Relaxed crystal structures

TlCuMnSe2 (I-4m2), relaxed in r2SCAN:
{"group": "I-4m2", "cell": {"a": 4.048, "c": 13.953}, "sites": [["Tl", "2a", 0, 0, 0], ["Cu", "2c", 0, 0.5, 0.25], ["Mn", "2d", 0, 0.5, 0.75], ["Se", "4e", 0, 0, 0.3571]]}

TlMnCl3 (Pm-3m), relaxed in r2SCAN:
{"group": "Pm-3m", "cell": {"a": 5.003}, "sites": [["Tl", "1a", 0, 0, 0], ["Mn", "1b", 0.5, 0.5, 0.5], ["Cl", "3c", 0, 0.5, 0.5]]}

Mn4TlAs3 (P4/mmm), relaxed in r2SCAN:
{"group": "P4/mmm", "cell": {"a": 4.185, "c": 9.952}, "sites": [["Tl", "1a", 0, 0, 0], ["As", "1b", 0, 0, 0.5], ["As", "2h", 0.5, 0.5, 0.2027], ["Mn", "4i", 0, 0.5, 0.3428]]}

Mn4TlP3 (P4/mmm), relaxed in r2SCAN:
{"group": "P4/mmm", "cell": {"a": 4.054, "c": 9.592}, "sites": [["Tl", "1a", 0, 0, 0], ["P", "1b", 0, 0, 0.5], ["P", "2h", 0.5, 0.5, 0.2135], ["Mn", "4i", 0, 0.5, 0.3473]]}

TlMnFeS3 (Ama2), relaxed in r2SCAN:
{"group": "Ama2", "cell": {"a": 5.536, "b": 10.998, "c": 9.4}, "sites": [["Tl", "4b", 0.25, 0.6428, 0], ["Fe", "4a", 0, 0, 0.1192], ["Mn", "4a", 0, 0, 0.8189], ["S", "4b", 0.25, 0.1163, -0.0223], ["S", "4b", 0.25, 0.8899, 0.2464], ["S", "4b", 0.25, 0.8886, 0.6766]]}

TlMnFeS3 (Pmm2), relaxed in r2SCAN:
{"group": "Pmm2", "cell": {"a": 3.752, "b": 3.722, "c": 9.67}, "sites": [["Tl", "1a", 0, 0, 0], ["S", "1d", 0.5, 0.5, 0.2517], ["Fe", "1b", 0, 0.5, 0.3741], ["S", "1a", 0, 0, 0.5142], ["Mn", "1c", 0.5, 0, 0.6729], ["S", "1d", 0.5, 0.5, 0.8175]]}

Tl2MnFe2S5 (Imm2), relaxed in r2SCAN:
{"group": "Imm2", "cell": {"a": 3.731, "b": 3.705, "c": 32.648}, "sites": [["Tl", "2a", 0, 0, 0], ["S", "2a", 0, 0, 0.5705], ["Fe", "2b", 0, 0.5, 0.1077], ["S", "2a", 0, 0, 0.1489], ["Mn", "2b", 0, 0.5, 0.6967], ["S", "2a", 0, 0, 0.7389], ["Tl", "2a", 0, 0, 0.2956], ["S", "2a", 0, 0, 0.8658], ["Fe", "2b", 0, 0.5, 0.4031], ["S", "2a", 0, 0, 0.4442]]}

Tl3MnFeS4 (Cmm2), relaxed in r2SCAN:
{"group": "Cmm2", "cell": {"a": 7.186, "b": 11.361, "c": 5.752}, "sites": [["Fe", "2a", 0, 0, 0], ["Mn", "2a", 0, 0, 0.5113], ["S", "4d", 0.2492, 0, 0.2459], ["S", "4e", 0, 0.1581, 0.7662], ["Tl", "4e", 0, 0.2775, 0.2633], ["Tl", "2b", 0, 0.5, 0.7677]]}

TlMnS2 (C2/m), relaxed in r2SCAN:
{"group": "C2/m", "cell": {"a": 11.36, "b": 5.852, "c": 6.676, "beta": 111.85}, "sites": [["Tl", "4i", 0.3278, 0, 0.3663], ["Mn", "4g", 0, 0.2513, 0], ["S", "4i", 0.053, 0, 0.2761], ["S", "4i", 0.1622, 0.5, 0.1467]]}

Tl3MnFeS4 (P1), relaxed in r2SCAN:
{"group": "P1", "cell": {"a": 7.765, "b": 8.318, "c": 5.556, "alpha": 68.65, "beta": 90.35, "gamma": 50.11}, "sites": [["Fe", "1a", 0, 0, 0], ["Mn", "1a", -0.0053, 0.0092, 0.49], ["S", "1a", 0.021, 0.2252, 0.1108], ["S", "1a", 0.9755, 0.7879, 0.357], ["S", "1a", 0.3253, 0.7776, 0.8767], ["S", "1a", 0.6736, 0.2428, 0.6254], ["Tl", "1a", 0.4126, 0.3538, 0.0564], ["Tl", "1a", 0.5992, 0.6718, 0.4508], ["Tl", "1a", 0.2595, 0.215, 0.6336]]}

Tl3MnFeS4 (C2), relaxed in r2SCAN:
{"group": "C2", "cell": {"a": 12.04, "b": 5.453, "c": 7.079, "beta": 95.64}, "sites": [["Tl", "2a", 0, 0, 0], ["Tl", "4c", 0.219, 0.4939, 0.2273], ["Mn", "2b", 0, 0.726, 0.5], ["Fe", "2b", 0, 0.2291, 0.5], ["S", "4c", 0.0601, 0.4686, 0.7466], ["S", "4c", 0.1387, 0.986, 0.4099]]}

Tl3MnFeSe4 (C2), relaxed in r2SCAN:
{"group": "C2", "cell": {"a": 12.429, "b": 5.664, "c": 7.288, "beta": 95.54}, "sites": [["Tl", "2a", 0, 0, 0], ["Tl", "4c", 0.214, 0.4996, 0.2223], ["Mn", "2b", 0, 0.7363, 0.5], ["Fe", "2b", 0, 0.2385, 0.5], ["Se", "4c", 0.0624, 0.477, 0.7566], ["Se", "4c", 0.1437, 0.9968, 0.406]]}

Tl3MnFeSe4 (P1), relaxed in r2SCAN:
{"group": "P1", "cell": {"a": 7.738, "b": 8.767, "c": 5.834, "alpha": 65.48, "beta": 89.64, "gamma": 52.33}, "sites": [["Fe", "1a", 0, 0, 0], ["Mn", "1a", -0.0085, 0.0136, 0.4867], ["Se", "1a", 0.0295, 0.2305, 0.0865], ["Se", "1a", 0.9643, 0.7869, 0.3759], ["Se", "1a", 0.3365, 0.7779, 0.8876], ["Se", "1a", 0.6628, 0.2498, 0.6114], ["Tl", "1a", 0.3937, 0.3734, 0.0108], ["Tl", "1a", 0.5984, 0.6784, 0.4616], ["Tl", "1a", 0.2509, 0.2221, 0.6015]]}

Tl3MnFeTe4 (P1), relaxed in r2SCAN:
{"group": "P1", "cell": {"a": 7.272, "b": 9.362, "c": 6.537, "alpha": 62.53, "beta": 92.11, "gamma": 58.75}, "sites": [["Fe", "1a", 0, 0, 0], ["Mn", "1a", 0.9919, 0.0076, 0.497], ["Te", "1a", 0.033, 0.237, 0.0813], ["Te", "1a", 0.9544, 0.7815, 0.3848], ["Te", "1a", 0.3576, 0.797, 0.9054], ["Te", "1a", 0.6453, 0.2418, 0.5939], ["Tl", "1a", 0.4266, 0.3756, -0.005], ["Tl", "1a", 0.5564, 0.6917, 0.4796], ["Tl", "1a", 0.1576, 0.2843, 0.5508]]}
